Relaxed crystal structures

Nb2PtTe4 (C2/m), relaxed in r2SCAN:
{"group": "I2/m", "cell": {"a": 6.872, "b": 3.771, "c": 12.968, "beta": 91.09}, "sites": [["Pt", "2a", 0, 0, 0], ["Nb", "4i", 0.93, 0, 0.2543], ["Te", "4i", 0.3384, 0, 0.3595], ["Te", "4i", 0.3475, 0, 0.9013]]}

Nb2IrTe4 (C2/m), relaxed in r2SCAN:
{"group": "I2/m", "cell": {"a": 6.776, "b": 3.771, "c": 12.809, "beta": 91.98}, "sites": [["Ir", "2a", 0, 0, 0], ["Nb", "4i", 0.9288, 0, 0.2571], ["Te", "4i", 0.3419, 0, 0.3655], ["Te", "4i", 0.344, 0, 0.9043]]}

Nb3Pd2Pt6Au (C2/m), relaxed in r2SCAN:
{"group": "C2/m", "cell": {"a": 4.859, "b": 8.501, "c": 18.422, "beta": 94.07}, "sites": [["Au", "4i", 0.1891, 0, 0.0623], ["Pd", "8j", 0.1864, 0.3356, 0.0645], ["Nb", "4i", 0.5571, 0, 0.1848], ["Pt", "8j", 0.5657, 0.3344, 0.1902], ["Nb", "4i", 0.956, 0, 0.314], ["Pt", "8j", 0.9556, 0.3369, 0.3121], ["Nb", "4i", 0.3224, 0, 0.438], ["Pt", "8j", 0.3203, 0.3352, 0.4374]]}

Nb7Pd14PtAu5 (Cm), relaxed in r2SCAN:
{"group": "Cm", "cell": {"a": 4.87, "b": 8.458, "c": 20.902, "beta": 90.85}, "sites": [["Pt", "2a", 0.8262, 0, 0.0648], ["Au", "4b", 0.8301, 0.3342, 0.059], ["Nb", "2a", 0.5404, 0, 0.1706], ["Pd", "4b", 0.5273, 0.3348, 0.1734], ["Nb", "2a", 0.1635, 0, 0.283], ["Pd", "4b", 0.1644, 0.3355, 0.2801], ["Nb", "2a", 0.8359, 0, 0.3906], ["Pd", "4b", 0.8351, 0.3335, 0.3904], ["Nb", "2a", 0.5035, 0, 0.4995], ["Pd", "4b", 0.5025, 0.3338, 0.5], ["Nb", "2a", 0.16, 0, 0.61], ["Pd", "4b", 0.1625, 0.3338, 0.6092], ["Nb", "2a", 0.8342, 0, 0.7178], ["Pd", "4b", 0.8338, 0.3342, 0.7193], ["Nb", "2a", 0.4882, 0, 0.8254], ["Pd", "4b", 0.4912, 0.3329, 0.8272], ["Au", "2a", 0.1654, 0, 0.9391], ["Au", "4b", 0.1667, 0.3358, 0.9416]]}

Nb3PdPt6Au2 (Cm), relaxed in r2SCAN:
{"group": "Cm", "cell": {"a": 4.875, "b": 8.531, "c": 18.541, "beta": 94.4}, "sites": [["Au", "2a", 0.189, 0, 0.0635], ["Pd", "4b", 0.1904, 0.3358, 0.0647], ["Nb", "2a", 0.5624, 0, 0.185], ["Pt", "4b", 0.5683, 0.3345, 0.1894], ["Nb", "2a", 0.9632, 0, 0.3125], ["Pt", "4b", 0.9621, 0.3371, 0.3106], ["Nb", "2a", 0.3329, 0, 0.4355], ["Pt", "4b", 0.3312, 0.3354, 0.4347], ["Nb", "2a", 0.6928, 0, 0.5583], ["Pt", "4b", 0.6935, 0.3353, 0.5591], ["Nb", "2a", 0.0578, 0, 0.6814], ["Pt", "4b", 0.06, 0.3371, 0.6834], ["Nb", "2a", 0.4623, 0, 0.8055], ["Pt", "4b", 0.4547, 0.3351, 0.8051], ["Au", "2a", 0.8171, 0, 0.9343], ["Au", "4b", 0.8211, 0.3338, 0.9354]]}

Nb4PdPt8Au2 (Cm), relaxed in r2SCAN:
{"group": "Cm", "cell": {"a": 4.875, "b": 8.528, "c": 23.131, "beta": 94.45}, "sites": [["Au", "2a", 0.848, 0, 0.0509], ["Pd", "4b", 0.8479, 0.3359, 0.0519], ["Nb", "2a", 0.5462, 0, 0.1487], ["Pt", "4b", 0.5436, 0.3343, 0.1517], ["Nb", "2a", 0.2244, 0, 0.2504], ["Pt", "4b", 0.2243, 0.3368, 0.2489], ["Nb", "2a", 0.9287, 0, 0.3485], ["Pt", "4b", 0.9288, 0.3355, 0.3486], ["Nb", "2a", 0.6346, 0, 0.4477], ["Pt", "4b", 0.6343, 0.3356, 0.4481], ["Nb", "2a", 0.3376, 0, 0.5473], ["Pt", "4b", 0.338, 0.3357, 0.547], ["Nb", "2a", 0.0432, 0, 0.6466], ["Pt", "4b", 0.0445, 0.3355, 0.6464], ["Nb", "2a", 0.7502, 0, 0.7449], ["Pt", "4b", 0.7496, 0.3368, 0.7462], ["Nb", "2a", 0.4232, 0, 0.8436], ["Pt", "4b", 0.4298, 0.335, 0.8439], ["Au", "2a", 0.1445, 0, 0.9473], ["Au", "4b", 0.1408, 0.3338, 0.9482]]}

Nb3Pd2Pt5Au2 (Cm), relaxed in r2SCAN:
{"group": "Cm", "cell": {"a": 4.876, "b": 8.523, "c": 18.519, "beta": 94.34}, "sites": [["Au", "2a", 0.189, 0, 0.0635], ["Pd", "4b", 0.1907, 0.3357, 0.0647], ["Nb", "2a", 0.5615, 0, 0.1852], ["Pt", "4b", 0.5675, 0.3343, 0.1897], ["Nb", "2a", 0.9609, 0, 0.3128], ["Pt", "4b", 0.9599, 0.3371, 0.311], ["Nb", "2a", 0.3301, 0, 0.4359], ["Pt", "4b", 0.3277, 0.3355, 0.4353], ["Nb", "2a", 0.6903, 0, 0.5595], ["Pt", "4b", 0.6902, 0.335, 0.5597], ["Nb", "2a", 0.0557, 0, 0.6816], ["Pt", "4b", 0.0571, 0.3364, 0.6852], ["Nb", "2a", 0.4601, 0, 0.8043], ["Pd", "4b", 0.4507, 0.334, 0.8072], ["Au", "2a", 0.8166, 0, 0.9336], ["Au", "4b", 0.8212, 0.334, 0.9348]]}

Nb7Pd4Pt12Au4 (Cm), relaxed in r2SCAN:
{"group": "Cm", "cell": {"a": 4.877, "b": 8.521, "c": 20.747, "beta": 90.44}, "sites": [["Au", "2a", 0.832, 0, 0.0565], ["Pd", "4b", 0.8311, 0.3357, 0.0576], ["Nb", "2a", 0.4988, 0, 0.1652], ["Pt", "4b", 0.4946, 0.3343, 0.1686], ["Nb", "2a", 0.1427, 0, 0.2781], ["Pt", "4b", 0.1428, 0.3368, 0.2767], ["Nb", "2a", 0.8165, 0, 0.3875], ["Pt", "4b", 0.8162, 0.3356, 0.3875], ["Nb", "2a", 0.4896, 0, 0.4977], ["Pt", "4b", 0.4903, 0.3354, 0.4978], ["Nb", "2a", 0.1619, 0, 0.6086], ["Pt", "4b", 0.1636, 0.3353, 0.608], ["Nb", "2a", 0.8377, 0, 0.7171], ["Pt", "4b", 0.8377, 0.3362, 0.7198], ["Nb", "2a", 0.4779, 0, 0.8253], ["Pd", "4b", 0.4878, 0.3339, 0.8286], ["Au", "2a", 0.1632, 0, 0.9409], ["Au", "4b", 0.1588, 0.3341, 0.942]]}

Nb7Pd4Pt12Au4 (C2/m), relaxed in r2SCAN:
{"group": "C2/m", "cell": {"a": 8.953, "b": 3.949, "c": 24.313, "beta": 92.18}, "sites": [["Nb", "2a", 0, 0, 0], ["Pd", "4i", 0.7003, 0, 0.0355], ["Au", "4i", 0.406, 0, 0.0748], ["Au", "4i", 0.1077, 0, 0.1131], ["Pd", "4i", 0.815, 0, 0.1533], ["Nb", "4i", 0.5157, 0, 0.1899], ["Pt", "4i", 0.2189, 0, 0.2252], ["Pt", "4i", 0.9251, 0, 0.2612], ["Pt", "4i", 0.6278, 0, 0.2971], ["Nb", "4i", 0.3281, 0, 0.3336], ["Pt", "4i", 0.0332, 0, 0.3706], ["Pt", "4i", 0.7445, 0, 0.4075], ["Nb", "4i", 0.4459, 0, 0.4462], ["Pt", "4i", 0.146, 0, 0.4816]]}
